Relaxed point defects in In7AlAs8 (F-43m)

Each is one defect in a periodic cell, named by the atoms that it adds and removes. Nearby atoms may have rearranged, and its site needn't be the most stable one. Unless it was free, the lattice is the bulk crystal's, which may come from another functional.

Zr in place of one In atom (Al4As32In27Zr, charge +1), relaxed in r2SCAN+rVV10:
64
Lattice="0 12.0546 0 -12.0546 0 0 0 0 12.0546" pbc="T T T"
In -9.034 3.018 0.009
In -6.04 6.016 -0.001
Al -0.012 6.019 0.005
In -3.035 9.023 0.002
Al -6.035 12.044 0.008
Zr -0.053 12.002 0.049
As -7.465 1.449 1.438
As -10.604 4.59 1.435
As -1.443 7.476 1.437
As -4.578 10.614 1.44
As -1.511 1.54 1.504
As -4.518 4.528 1.508
As -7.53 7.539 1.507
As -10.518 10.545 1.508
In -9.016 0.04 3.036
In -12.012 3.037 3.031
In -6.03 3.019 3.009
In -9.032 6.022 3.007
In -3.016 6.052 3.013
In -6.004 9.038 3.011
In -0.005 9.017 3.032
In -3.033 12.051 3.032
As -4.535 1.511 4.533
As -1.509 4.525 4.51
As -10.542 7.518 4.531
As -7.527 10.543 4.513
As -10.622 1.432 4.597
As -7.469 4.584 4.576
As -4.595 7.46 4.591
As -1.441 10.612 4.575
In -9.037 3.017 6.005
In -3.012 3.024 6.026
Al -6.036 6.019 6.03
In -0.002 6.014 6.034
In -9.032 9.042 6.027
In -3.018 9.041 6
Al -0.011 12.043 6.032
In -6.039 12.052 6.037
As -7.546 1.516 7.539
As -1.442 1.45 7.46
As -10.537 4.511 7.539
As -4.58 4.586 7.465
As -7.468 7.475 7.466
As -1.514 7.536 7.522
As -4.516 10.545 7.528
As -10.605 10.611 7.461
In -3.037 0.043 9.015
In -6.011 3.017 9.03
In -0.013 3.019 9.03
In -9.036 6.044 9.033
In -3.015 6.025 9.03
In -12.017 9.013 9.01
In -6.032 9.043 9.031
In -9.038 12.039 9.033
As -7.542 4.511 10.533
As -4.535 7.522 10.541
As -1.509 10.544 10.511
As -10.606 1.45 10.602
As -4.603 1.435 10.618
As -1.442 4.59 10.599
As -10.622 7.453 10.616
As -7.466 10.613 10.602
In -3.041 3.041 12.009
In -9.02 9.017 12.01

Zr in place of one In atom (Al4As32In27Zr, atomic moments summing to 0.6 μB), relaxed in r2SCAN+rVV10:
64
Lattice="0 12.0546 0 -12.0546 0 0 0 0 12.0546" pbc="T T T"
Al -6.033 0.004 0.01
In -6.033 6.025 0.001
As -7.477 1.455 1.442
As -10.643 4.601 1.422
As -1.445 7.492 1.426
As -4.577 10.621 1.44
As -1.479 1.551 1.498
As -4.516 4.523 1.503
As -7.53 7.547 1.499
As -10.545 10.55 1.501
In -9.032 0 3.011
In -2.996 0.01 2.997
In -6.023 3.012 3.011
In -9.042 6.033 2.996
In -3.012 6.054 2.996
In -12.051 9.04 3.013
In -6.005 9.04 3.013
Zr -11.981 2.972 3.053
As -4.514 1.505 4.52
As -1.476 4.528 4.479
As -10.55 7.526 4.528
As -7.523 10.543 4.518
As -7.476 4.583 4.569
As -4.583 7.462 4.587
As -1.438 10.609 4.582
As -10.609 1.368 4.656
In -6.024 0.004 6.024
In -9.035 3.018 6.023
In -2.996 3.027 6.015
Al -6.033 6.015 6.022
In -0.021 6.035 6.039
In -9.036 9.037 6.023
In -3.017 9.047 6.008
Al 0 11.992 6.087
As -1.438 1.443 7.47
As -7.526 1.51 7.534
As -10.545 4.527 7.531
As -4.577 4.585 7.458
As -7.462 7.471 7.462
As -1.511 7.556 7.535
As -10.598 10.573 7.506
As -4.517 10.552 7.529
In -9.036 0 9.039
In -3.016 0.018 9.033
In -12.051 3.012 9.039
In -6.007 3.013 9.038
In -9.039 6.045 9.032
In -3.02 6.037 9.025
In -6.03 9.046 9.034
In -12.047 9.025 9.058
As -7.53 4.526 10.535
As -4.531 7.53 10.549
As -1.511 10.547 10.528
As -4.585 1.439 10.616
As -10.552 1.495 10.551
As -1.445 4.6 10.587
As -10.607 7.469 10.611
As -7.462 10.618 10.608
In -9.043 3.026 12.044
In -3.015 3.032 12.023
Al -0.01 6.046 12.033
In -9.041 9.05 12.035
In -3.02 9.054 12.044
In -0.021 12.045 12.049

Zr in place of one In atom (Al4As32In27Zr, charge +1), relaxed in HSE06:
64
Lattice="0 12.0546 0 -12.0546 0 0 0 0 12.0546" pbc="T T T"
In -9.04 3.014 0.008
In -6.038 6.018 -0.001
Al -0.011 6.019 0.006
In -3.029 9.027 0.003
Al -6.035 12.044 0.007
Zr -0.047 12.008 0.041
As -7.469 1.45 1.439
As -10.603 4.586 1.438
As -1.444 7.479 1.44
As -4.575 10.612 1.441
As -1.501 1.526 1.494
As -4.516 4.524 1.505
As -7.533 7.54 1.503
As -10.53 10.555 1.497
In -9.022 0.037 3.03
In -12.016 3.032 3.026
In -6.027 3.017 3.009
In -9.037 6.027 3.008
In -3.014 6.045 3.011
In -6.01 9.04 3.01
In -0.006 9.024 3.025
In -3.028 12.049 3.026
As -4.529 1.505 4.527
As -1.507 4.522 4.51
As -10.549 7.524 4.526
As -7.531 10.546 4.512
As -10.619 1.436 4.593
As -7.473 4.582 4.573
As -4.592 7.464 4.587
As -1.444 10.61 4.572
In -9.039 3.016 6.013
In -3.011 3.019 6.023
Al -6.035 6.019 6.031
In -0.003 6.017 6.033
In -9.037 9.042 6.023
In -3.016 9.041 6.006
Al -0.011 12.043 6.03
In -6.037 12.051 6.034
As -7.544 1.51 7.54
As -1.442 1.451 7.464
As -10.544 4.511 7.54
As -4.578 4.582 7.468
As -7.472 7.477 7.469
As -1.509 7.538 7.527
As -4.515 10.547 7.53
As -10.605 10.612 7.464
In -3.032 0.039 9.019
In -6.017 3.016 9.034
In -0.013 3.015 9.035
In -9.038 6.038 9.034
In -3.013 6.027 9.033
In -12.018 9.02 9.016
In -6.028 9.042 9.033
In -9.041 12.041 9.036
As -7.543 4.511 10.54
As -4.53 7.525 10.546
As -1.5 10.554 10.523
As -10.608 1.448 10.603
As -4.598 1.436 10.615
As -1.443 4.586 10.6
As -10.62 7.457 10.614
As -7.469 10.612 10.6
In -3.035 3.034 12.012
In -9.024 9.022 12.012

Zr in place of one In atom (Al4As32In27Zr, atomic moments summing to 0.6 μB), relaxed in HSE06:
64
Lattice="0 12.0546 0 -12.0546 0 0 0 0 12.0546" pbc="T T T"
Al -0.01 6.02 0.003
Al -6.034 12.045 0.004
Zr -0.036 12.015 0.021
As -7.469 1.451 1.439
As -10.602 4.588 1.44
As -1.446 7.478 1.439
As -4.575 10.61 1.439
As -1.51 1.541 1.5
As -4.526 4.533 1.508
As -7.524 7.53 1.507
As -10.521 10.539 1.51
In -9.029 0.02 3.019
In -3.018 0.009 3.011
In -12.038 3.027 3.017
In -6.03 3.014 3.009
In -9.037 6.024 3.009
In -3.013 6.048 3.01
In -12.045 9.027 3.018
In -6.008 9.043 3.009
As -4.529 1.505 4.526
As -1.509 4.527 4.518
As -10.547 7.52 4.531
As -7.53 10.545 4.517
As -10.621 1.435 4.583
As -7.473 4.58 4.576
As -4.59 7.467 4.588
As -1.442 10.611 4.565
In -9.044 3.01 6.008
In -3.007 3.011 6.028
Al -6.035 6.019 6.029
In -0.003 6.018 6.035
In -9.044 9.047 6.029
In -3.01 9.046 6.004
Al -0.01 12.045 6.029
In -6.034 12.052 6.034
As -1.439 1.447 7.472
As -7.541 1.51 7.535
As -10.541 4.516 7.534
As -4.578 4.58 7.464
As -7.473 7.478 7.464
As -1.51 7.536 7.525
As -4.516 10.547 7.529
As -10.609 10.614 7.473
In -9.046 0.002 9.045
In -3.021 0.019 9.035
In -12.051 3.013 9.043
In -6.013 3.012 9.035
In -9.041 6.044 9.035
In -3.013 6.021 9.031
In -12.042 9.031 9.032
In -6.034 9.044 9.034
As -7.534 4.52 10.531
As -4.546 7.508 10.535
As -1.535 10.519 10.537
As -4.592 1.439 10.615
As -10.569 1.493 10.582
As -1.446 4.586 10.598
As -10.616 7.462 10.613
As -7.472 10.61 10.601
In -9.036 3.02 12.046
In -3.029 3.032 12.041
In -9.028 9.027 12.042
In -3.044 9.011 12.04
In -6.041 6.015 12.053

One As vacancy (Al8As63In56, charge +3), relaxed in r2SCAN+rVV10:
127
Lattice="-12.0546 0 12.0546 0 12.0546 12.0546 -12.0546 12.0546 0" pbc="T T T"
As -1.506 1.503 1.506
As -4.527 4.513 1.499
As -7.544 7.531 1.506
As -10.556 10.55 1.499
In -3.038 5.994 3.045
In -6.054 9.02 3.042
In -9.054 12.057 3.001
As -4.522 1.501 4.51
As -1.482 4.518 4.525
As -10.554 7.531 4.514
As -7.536 10.57 4.521
As -7.469 4.586 4.588
As -4.582 7.471 4.587
As -13.492 10.619 4.553
As -10.605 13.5 4.581
In -3.041 3.043 6.001
Al -6.036 6.033 6.022
In -0.004 6.04 6.04
In -9.016 9.018 6.002
In -3.024 9.03 6.041
Al -12.068 12.054 5.98
In -6.019 12.055 6.038
As -10.589 10.655 7.447
As -7.543 1.503 7.535
As -10.558 4.516 7.53
As -4.591 4.593 7.463
As -13.628 7.512 7.514
As -7.471 7.472 7.475
As -1.505 7.537 7.541
As -16.604 10.485 7.507
As -4.52 10.55 7.536
As -13.461 13.531 7.456
As -7.532 13.566 7.529
As -10.543 16.576 7.523
In -11.756 8.75 8.749
In -15.36 12.347 8.749
In -6.051 3.043 9.017
In -9.013 5.996 9.02
In -3.026 6.034 9.029
In -6.015 9.031 9.032
In -8.972 12.023 9.049
In -3.009 12.054 9.045
In -9.056 18.095 9.044
In -12.079 15.141 9.052
As -10.549 1.504 10.548
As -16.603 7.507 10.486
As -4.515 7.537 10.549
As -1.506 10.547 10.548
As -10.531 13.578 10.482
As -7.541 16.568 10.526
As -7.53 4.518 10.573
As -13.49 4.553 10.622
As -19.556 10.62 10.62
As -7.426 10.61 10.617
As -4.578 13.496 10.606
As -13.496 16.686 10.615
As -10.612 19.532 10.608
As -10.578 7.453 10.654
As -16.651 13.53 10.651
Al -12.066 5.991 12.047
In -8.968 9.045 12.035
Al -18.129 12.053 12.044
In -0.007 12.054 12.048
In -15.055 15.137 12.032
In -6.015 6.04 12.053
In -3.01 9.047 12.059
Al -6.012 12.074 12.061
In -3.02 15.049 12.054
In -21.106 15.057 12.064
In -9.027 15.087 12.074
Al -12.049 18.112 12.063
In -6.06 18.055 12.066
In -9.057 21.09 12.055
In -11.766 12.343 12.347
In -15.363 8.746 12.354
As -10.614 4.583 13.496
As -13.459 7.453 13.535
As -4.588 10.613 13.486
As -16.662 10.654 13.523
As -19.529 13.5 13.505
As -7.478 13.496 13.497
As -10.623 16.64 13.488
As -13.503 19.532 13.498
As -7.529 7.52 13.575
As -10.53 10.478 13.582
As -13.625 13.582 13.586
As -16.585 16.575 13.566
In -3.022 12.048 15.047
In -12.075 9.045 15.144
In -15.06 12.023 15.139
In -9.02 12.069 15.09
In -24.1 15.057 15.058
In -18.094 15.067 15.073
In -12.034 15.091 15.09
In -6.046 15.071 15.071
In -21.093 18.056 15.071
In -15.067 18.095 15.054
In -9.043 18.059 15.071
In -18.06 21.098 15.054
In -12.055 21.09 15.052
As -10.535 7.519 16.58
As -7.534 10.521 16.575
As -10.611 13.496 16.635
As -16.581 13.565 16.578
As -19.518 16.639 16.647
As -13.585 16.572 16.573
As -16.642 19.519 16.627
As -13.493 10.61 16.687
In -15.056 21.107 17.999
Al -12.049 12.075 18.1
In -6.055 12.07 18.056
In -21.092 15.067 18.069
In -15.071 15.057 18.101
In -9.039 15.072 18.066
Al -18.085 18.092 18.082
In -12.05 18.06 18.058
In -21.11 21.098 18.102
As -10.621 10.614 19.522
As -13.504 13.497 19.533
As -16.653 16.633 19.513
As -19.539 19.519 19.524
In -9.06 12.049 21.087
In -18.064 15.057 21.096
In -12.056 15.052 21.091
In -15.061 17.992 21.107
In -24.102 21.103 21.099
In -18.165 21.107 21.11

One Al vacancy (Al3As32In28), relaxed in r2SCAN+rVV10:
63
Lattice="0 12.0546 0 -12.0546 0 0 0 0 12.0546" pbc="T T T"
Al -6.048 0.004 0.003
In -3.091 3.029 0.03
Al -12.049 6.005 0.004
In -6.024 6.031 0.05
In -9.023 8.961 0.034
In -2.993 9.061 0.06
As -7.509 1.436 1.435
As -10.617 4.543 1.437
As -1.561 1.482 1.481
As -1.459 7.431 1.468
As -10.571 10.493 1.482
As -4.624 10.594 1.468
As -4.65 4.469 1.626
As -7.587 7.398 1.631
In -3.091 0.03 3.028
In -0.025 2.975 2.974
In -3.05 5.982 3.037
In -12.022 8.963 3.029
In -6.072 9.002 3.038
In -9.077 12.03 2.974
In -6.44 3.172 3.177
In -8.884 5.606 3.186
As -10.616 1.438 4.542
As -4.647 1.624 4.47
As -1.478 4.523 4.523
As -10.43 7.406 4.472
As -7.53 10.575 4.523
As -1.436 10.617 4.548
As -4.544 7.509 4.671
In -8.879 3.185 5.6
Al -12.048 0.006 6.005
In -6.023 0.049 6.032
In -3.048 3.038 5.982
In -12.008 6.033 6.033
As -6.057 5.996 5.995
In -9.016 9.005 5.983
In -2.954 9.102 6.09
As -1.458 1.469 7.431
As -7.586 1.632 7.397
As -10.427 4.472 7.402
As -10.585 10.596 7.431
As -4.543 4.671 7.508
As -7.382 7.51 7.509
As -4.505 10.608 7.55
As -1.448 7.551 7.551
In -9.023 0.035 8.96
In -12.02 3.03 8.961
In -6.071 3.038 9.002
In -9.016 5.984 9.004
In -2.992 0.061 9.061
In -2.954 6.09 9.102
In -11.992 9.062 9.062
In -5.964 9.101 9.101
As -10.57 1.484 10.493
As -1.513 10.541 10.541
As -4.623 1.469 10.593
As -7.53 4.524 10.574
As -1.436 4.548 10.616
As -10.585 7.431 10.595
As -4.506 7.549 10.609
As -7.506 10.617 10.616
In -9.077 2.976 12.03
In -0.009 12.044 12.043

Al in place of one In atom (Al5As32In27, charge +2), loosely relaxed in r2SCAN+rVV10:
64
Lattice="0 12.0546 0 -12.0546 0 0 0 0 12.0546" pbc="T T T"
In -0.036 0.024 0.023
In -8.96 2.865 0.067
As -7.279 1.384 1.387
As -4.592 10.553 1.449
As -1.553 1.534 1.543
As -4.546 4.547 1.482
As -7.618 7.485 1.511
As -1.454 7.494 1.478
As -10.534 10.599 1.489
As -10.32 3.866 2.16
In -8.928 0.048 2.89
In -5.984 3.013 3.014
Al -0.35 2.993 3.034
In -3.063 6.029 3.008
In -6.074 9.006 3.009
In -11.981 9.061 2.986
In -3.087 12.048 3
In -8.961 5.957 3.164
As -10.31 2.015 4.014
As -4.556 1.478 4.549
As -1.552 4.483 4.493
As -10.571 7.499 4.515
As -7.574 10.565 4.507
As -1.47 10.587 4.518
As -7.278 4.64 4.646
As -4.593 7.484 4.585
In -3.087 3.026 6.032
In -8.929 3.138 5.982
In -0.035 6.004 6.003
In -9.047 9.015 5.995
In -3.038 9.038 6.004
In -6.07 12.039 6.042
Al -5.957 6.079 6.106
Al -0.313 11.807 6.274
As -7.573 1.521 7.516
As -1.471 1.507 7.496
As -10.534 4.538 7.486
As -4.59 4.579 7.528
As -7.473 7.494 7.479
As -1.526 7.531 7.511
As -10.583 10.628 7.452
As -4.52 10.557 7.523
In -3.042 0.023 9.044
In -11.98 3.037 9.021
In -9.048 6.036 9.017
In -3.03 6.039 9.038
In -6.022 9.052 9.031
In -0.033 9.083 8.998
In -9.045 0.031 9.064
In -6.075 3.02 9.073
As -1.525 10.572 10.549
As -4.596 1.444 10.597
As -10.569 1.51 10.584
As -7.616 4.517 10.595
As -1.453 4.546 10.589
As -10.616 7.514 10.568
As -4.544 7.525 10.556
As -7.475 10.602 10.589
Al -0.344 6.362 11.719
In -6.076 6.034 12.049
In -3.032 9.047 12.039
In -9.05 9.064 12.048
Al -5.959 11.976 12.002
In -3.066 3.019 12.053

Al in place of one In atom (Al9As64In55), relaxed in r2SCAN+rVV10:
128
Lattice="-12.0546 0 12.0546 0 12.0546 12.0546 -12.0546 12.0546 0" pbc="T T T"
In -2.987 2.986 -0.002
In -6.029 6.029 0.006
As -1.43 1.418 1.433
As -10.643 10.633 1.417
As -4.509 4.507 1.503
As -7.551 7.547 1.507
In -12.057 9.064 2.992
In -9.07 12.051 2.988
As -4.508 1.502 4.512
As -1.502 4.505 4.507
As -10.549 7.542 4.509
As -7.544 10.55 4.508
As -7.466 4.582 4.591
As -4.582 7.469 4.583
As -13.491 10.611 4.592
As -10.608 13.496 4.582
In -6.032 0.005 6.033
In -12.051 6.024 6.032
Al -6.03 6.034 6.029
In -0.006 6.028 6.028
In -9.042 9.042 6.035
Al -12.054 12.062 6.029
In -6.027 12.051 6.029
In -15.067 15.068 6.036
As -10.551 4.503 7.549
As -4.591 4.585 7.466
As -13.561 7.534 7.538
As -7.474 7.47 7.476
As -16.576 10.548 7.533
As -10.615 10.614 7.468
As -4.506 10.55 7.547
As -13.5 13.496 7.476
As -7.535 13.559 7.538
As -10.55 16.575 7.533
As -7.553 1.502 7.554
As -1.506 7.546 7.551
In -9.043 6.03 9.045
In -12.042 9.041 9.042
In -6.032 9.042 9.044
In -9.04 12.041 9.043
In -15.067 12.058 9.043
In -18.072 15.063 9.042
In -12.061 15.067 9.043
In -15.068 18.069 9.043
In -9.042 18.086 9.044
In -2.984 12.052 9.073
In -12.049 21.12 9.069
As -16.573 7.533 10.548
As -13.558 10.546 10.549
As -10.546 13.559 10.547
As -10.625 1.421 10.628
As -7.546 4.502 10.551
As -13.495 4.583 10.619
As -10.609 7.472 10.612
As -4.507 7.544 10.552
As -19.521 10.61 10.62
As -7.466 10.613 10.619
As -1.417 10.63 10.643
As -16.635 13.495 10.612
As -4.578 13.496 10.611
As -13.493 16.637 10.617
As -7.531 16.573 10.55
As -10.61 19.525 10.612
In -9.04 9.041 12.046
In -15.066 15.066 12.046
Al -12.056 0.012 12.056
Al -12.057 6.035 12.055
In -6.03 6.026 12.052
In -15.068 9.042 12.062
Al -18.084 12.061 12.057
In -12.055 12.055 12.056
Al -6.028 12.064 12.056
In -21.122 15.041 12.061
In -9.042 15.068 12.063
Al -12.058 18.088 12.055
In -15.044 21.121 12.063
In -9.07 21.122 12.05
As -10.618 4.587 13.493
As -13.501 7.472 13.501
As -16.642 10.613 13.493
As -4.589 10.615 13.493
As -19.53 13.495 13.504
As -7.475 13.498 13.502
As -10.618 16.64 13.493
As -13.5 19.525 13.503
As -7.535 7.535 13.563
As -10.548 10.547 13.559
As -13.562 13.56 13.563
As -16.576 16.574 13.559
In -24.1 15.041 15.041
In -15.067 6.031 15.069
In -18.072 9.04 15.067
In -12.061 9.041 15.068
In -15.066 12.041 15.066
In -9.042 12.059 15.069
In -18.089 15.068 15.069
In -12.043 15.066 15.067
In -6.032 15.066 15.07
In -21.093 18.068 15.068
In -15.069 18.087 15.07
In -9.041 18.067 15.068
In -18.069 21.095 15.069
In -15.044 24.096 15.05
As -10.547 7.532 16.573
As -7.532 10.547 16.576
As -13.494 10.611 16.641
As -10.611 13.495 16.636
As -16.572 13.558 16.572
As -19.521 16.639 16.644
As -13.558 16.573 16.576
As -16.635 19.524 16.638
In -15.066 9.04 18.074
Al -12.059 12.061 18.082
In -21.094 15.067 18.074
In -15.069 15.069 18.09
In -9.042 15.064 18.075
Al -18.084 18.09 18.083
In -21.096 21.095 18.09
In -15.067 21.094 18.074
As -10.621 10.611 19.519
As -13.503 13.495 19.531
As -16.644 16.641 19.52
As -19.529 19.524 19.53
In -12.06 15.04 21.124
In -18.069 15.067 21.096
In -15.068 18.068 21.095
In -18.09 21.095 21.097
In -21.124 24.09 21.123

One interstitial As atom (Al4As33In28, atomic moments summing to 0.5 μB), loosely relaxed in r2SCAN+rVV10:
65
Lattice="0 12.0546 0 -12.0546 0 0 0 0 12.0546" pbc="T T T"
In -12.043 0.009 0.017
In -9.015 3.038 0.023
In -3.009 3.006 0.021
In -6.011 6.043 0.012
In -9.038 9.052 0.003
In -2.977 9.053 0.03
As -7.45 1.338 1.338
As -10.653 4.615 1.379
As -4.535 10.622 1.45
As -1.489 1.51 1.528
As -4.499 4.552 1.531
As -1.43 7.468 1.461
As -7.486 7.588 1.511
As -10.53 10.559 1.523
In -5.943 2.857 2.871
In -9.152 6.197 2.919
In -9.025 0.039 3.025
In -12.001 3.021 3.009
In -12.035 9.04 3.014
In -5.976 9.088 3.032
In -2.949 12.016 3.04
In -2.988 6.05 3.061
As -8.306 3.924 3.736
As -4.45 1.479 4.522
As -1.467 4.522 4.53
As -7.501 10.59 4.528
As -10.706 1.34 4.612
As -4.55 7.519 4.611
As -10.54 7.593 4.587
As -1.43 10.555 4.598
As -6.574 4.069 5.461
In -6.002 0.035 6.046
In -12.05 6.042 6.045
In -9.167 2.887 6.109
In -2.993 3.048 6.055
In -9.013 9.125 6.059
In -2.994 9.058 6.063
Al -0.05 11.99 6.063
Al -5.873 6.213 6.237
As -1.432 1.448 7.478
As -7.475 7.552 7.523
As -10.596 10.641 7.512
As -7.523 1.489 7.601
As -10.525 4.557 7.558
As -4.427 4.646 7.603
As -1.477 7.555 7.569
As -4.493 10.582 7.558
In -12.027 3.001 9.04
In -5.955 3.037 9.047
In -2.978 0.028 9.071
In -9.001 6.056 9.077
In -12.001 9.046 9.061
In -5.985 9.059 9.06
In -9.019 12.04 9.104
In -2.9 6.052 9.159
As -4.571 1.431 10.635
As -10.529 1.515 10.579
As -7.495 4.525 10.557
As -1.406 4.539 10.642
As -10.605 7.462 10.641
As -4.487 7.552 10.585
As -1.475 10.549 10.559
As -7.449 10.567 10.611
Al -0.036 6.023 12.038
Al -5.998 11.976 12.012

One interstitial As atom (Al8As65In56, charge +3), relaxed in r2SCAN+rVV10:
129
Lattice="-12.0546 0 12.0546 0 12.0546 12.0546 -12.0546 12.0546 0" pbc="T T T"
In -0.004 0.002 0.005
In -3.007 3.006 0
In -6.018 6.015 0.001
As -1.506 1.499 1.508
As -4.518 4.511 1.501
As -7.532 7.521 1.496
As -10.551 10.538 1.493
In -6.019 3.006 3.012
In -9.003 6.004 3.016
In -3.009 6.01 3.01
In -6.018 8.998 3.013
In -12.057 9.064 3.02
In -9.071 12.043 3.017
As -4.513 1.496 4.514
As -1.499 4.51 4.518
As -10.534 7.531 4.487
As -7.536 10.529 4.493
As -7.45 4.575 4.586
As -4.573 7.453 4.576
As -13.49 10.616 4.585
As -10.614 13.492 4.576
In -8.999 3.01 6.022
Al -6.023 6.029 6.02
In -9.038 9.03 6.045
In -3.012 8.997 6.023
In -15.054 9.066 6.021
In -18.071 12.053 6.017
Al -12.051 12.058 6.019
In -15.066 15.061 6.02
In -9.068 15.052 6.022
In -12.055 18.069 6.018
In -11.962 6.101 6.104
In -6.107 11.958 6.108
As -4.586 4.577 7.448
As -7.531 1.482 7.535
As -10.538 4.478 7.539
As -13.585 7.524 7.535
As -7.468 7.461 7.468
As -1.493 7.52 7.535
As -16.584 10.534 7.528
As -4.492 10.529 7.539
As -10.613 10.608 7.455
As -13.499 13.49 7.457
As -7.533 13.572 7.536
As -10.546 16.573 7.529
In -6.017 3.01 9
In -9.033 6.032 9.036
In -3.016 6.004 9.003
In -12.022 9.024 9.025
In -6.044 9.029 9.039
In -15.056 12.041 9
In -9.028 12.011 9.029
In -12.055 15.05 9.004
In -9.04 18.074 9.042
In -12.042 21.085 9.041
In -12.058 3.009 9.074
In -15.059 6.005 9.072
In -3.016 12.043 9.073
In -6.018 15.054 9.07
As -10.543 1.488 10.545
As -7.535 4.477 10.539
As -16.577 7.523 10.541
As -4.485 7.531 10.535
As -13.58 10.523 10.532
As -10.527 13.573 10.529
As -7.527 16.573 10.547
As -13.488 4.578 10.625
As -10.6 7.462 10.603
As -1.492 10.537 10.551
As -19.524 10.597 10.613
As -7.457 10.605 10.614
As -16.66 13.456 10.563
As -4.574 13.492 10.617
As -13.46 16.657 10.572
As -10.604 19.517 10.607
In -15.061 15.055 11.85
In -11.935 11.933 11.938
Al -12.05 6.03 12.049
In -6.1 6.099 11.965
In -9.022 9.023 12.029
Al -18.092 12.045 12.04
Al -12.046 18.09 12.044
In -9.039 21.084 12.047
In -9.072 3.01 12.059
In -15.06 8.997 12.057
In -3.019 9.065 12.06
Al -6.022 12.058 12.05
In -9.003 15.052 12.057
As -10.625 4.58 13.488
As -13.496 7.452 13.498
As -16.67 10.568 13.457
As -4.586 10.618 13.489
As -19.563 13.461 13.471
As -7.457 13.49 13.5
As -10.572 16.661 13.458
As -13.472 19.555 13.472
As -7.53 7.523 13.589
As -10.531 10.523 13.585
As -13.552 13.558 13.554
As -16.565 16.562 13.568
In -9.07 6.004 15.06
In -12.055 8.996 15.064
In -6.015 9.066 15.056
In -15.064 11.844 15.065
In -8.998 12.041 15.061
As -15.043 15.04 15.051
In -24.105 15.061 15.062
In -18.274 15.06 15.073
In -11.843 15.055 15.062
In -15.068 18.266 15.071
In -15.064 24.095 15.065
As -10.538 7.521 16.58
As -7.525 10.532 16.586
As -16.573 13.561 16.569
As -13.563 16.565 16.563
As -13.459 10.565 16.671
As -10.561 13.456 16.664
As -19.558 16.662 16.673
As -16.662 19.56 16.665
Al -12.042 12.044 18.092
Al -18.093 18.096 18.091
In -21.095 21.086 18.091
In -15.073 15.061 18.274
As -10.612 10.599 19.523
As -19.532 19.519 19.534
As -13.471 13.462 19.563
As -16.673 16.665 19.558
In -18.089 21.085 21.097
In -21.094 24.082 21.096

One interstitial As atom (Al8As65In56, charge +2, atomic moments summing to 0.5 μB), relaxed in r2SCAN+rVV10:
129
Lattice="-12.0546 0 12.0546 0 12.0546 12.0546 -12.0546 12.0546 0" pbc="T T T"
As -1.499 1.52 1.5
As -4.51 4.532 1.494
As -7.519 7.546 1.493
As -10.538 10.565 1.487
In -3.004 0.009 3.002
In -6.013 3.027 3.004
In -8.996 6.03 3.007
In -12.047 9.089 3.01
As -4.511 1.515 4.51
As -1.495 4.53 4.508
As -10.509 7.572 4.48
As -7.519 10.56 4.508
As -7.445 4.596 4.578
As -4.568 7.48 4.568
As -13.486 10.637 4.577
As -10.601 13.514 4.567
In -6.017 0.016 6.015
In -8.996 3.033 6.018
In -3.005 3.027 6.012
Al -6.015 6.056 6.011
In -15.048 9.087 6.018
In -9.018 9.07 6.033
Al -12.043 12.083 6.011
In -6.032 12.059 6.028
In -11.928 6.161 6.107
As -4.581 4.598 7.44
As -10.61 10.633 7.448
As -7.532 1.502 7.532
As -10.533 4.504 7.533
As -7.462 7.483 7.459
As -1.492 7.547 7.52
As -13.579 7.551 7.538
As -16.583 10.552 7.526
As -4.511 10.562 7.518
As -13.495 13.512 7.451
As -7.524 13.574 7.525
As -10.54 16.592 7.516
In -6.015 3.034 8.995
In -3.01 6.03 8.994
In -9.028 6.055 9.028
In -12.02 9.056 9.022
In -6.035 9.07 9.016
In -9.016 12.044 9.014
In -15.051 12.059 8.997
In -12.047 15.074 8.998
In -12.063 3.021 9.054
In -15.063 6.01 9.051
As -10.537 1.515 10.537
As -7.533 4.503 10.531
As -16.563 7.541 10.536
As -4.482 7.572 10.507
As -13.574 10.543 10.528
As -1.488 10.564 10.536
As -10.51 13.596 10.508
As -7.516 16.591 10.538
As -13.482 4.597 10.614
As -10.597 7.486 10.597
As -19.524 10.61 10.607
As -7.452 10.631 10.608
As -16.674 13.461 10.55
As -4.568 13.514 10.602
As -13.467 16.672 10.568
As -10.61 19.523 10.611
In -15.074 15.06 11.835
In -6.107 6.159 11.929
In -11.925 11.969 11.923
In -12.05 0.02 12.048
In -15.057 3.025 12.042
In -18.067 6.037 12.048
Al -12.046 6.051 12.043
In -9.022 9.055 12.023
In -3.013 9.089 12.045
Al -6.015 12.083 12.039
In -9 15.075 12.046
In -9.054 3.022 12.063
In -15.065 9.032 12.063
Al -18.099 12.052 12.051
Al -12.058 18.097 12.053
As -10.616 4.6 13.479
As -13.491 7.477 13.49
As -16.651 10.607 13.47
As -4.58 10.639 13.483
As -19.54 13.495 13.482
As -13.512 13.5 13.51
As -7.454 13.512 13.494
As -16.64 16.631 13.525
As -10.571 16.675 13.462
As -13.476 19.579 13.474
As -7.537 7.55 13.58
As -10.53 10.544 13.574
As -14.745 15.383 14.748
In -6.016 9.087 15.047
In -12.039 3.025 15.056
In -15.059 6.036 15.058
In -9.052 6.01 15.062
In -18.067 9.042 15.064
In -12.063 9.032 15.064
In -15.073 11.968 15.072
In -21.098 12.062 15.068
In -8.998 12.059 15.051
In -18.166 15.063 15.079
In -11.833 15.061 15.073
In -15.081 18.306 15.08
As -10.536 7.541 16.563
As -13.473 10.605 16.65
As -7.527 10.551 16.581
As -16.563 13.573 16.561
As -13.525 16.634 16.637
As -10.551 13.461 16.675
As -19.533 16.661 16.652
As -16.677 19.591 16.677
In -12.05 6.037 18.066
In -15.066 9.042 18.07
Al -12.054 12.052 18.096
In -21.096 15.07 18.071
Al -18.099 18.096 18.095
In -21.096 21.097 18.087
In -15.08 15.064 18.164
As -10.608 10.613 19.52
As -13.483 13.495 19.539
As -16.653 16.663 19.53
As -19.533 19.535 19.532
In -15.069 12.062 21.097
In -18.069 15.071 21.095
In -21.096 18.09 21.095
In -24.093 21.096 21.093
In -18.087 21.097 21.095
In -21.094 24.097 21.094
In -21.094 21.096 24.095
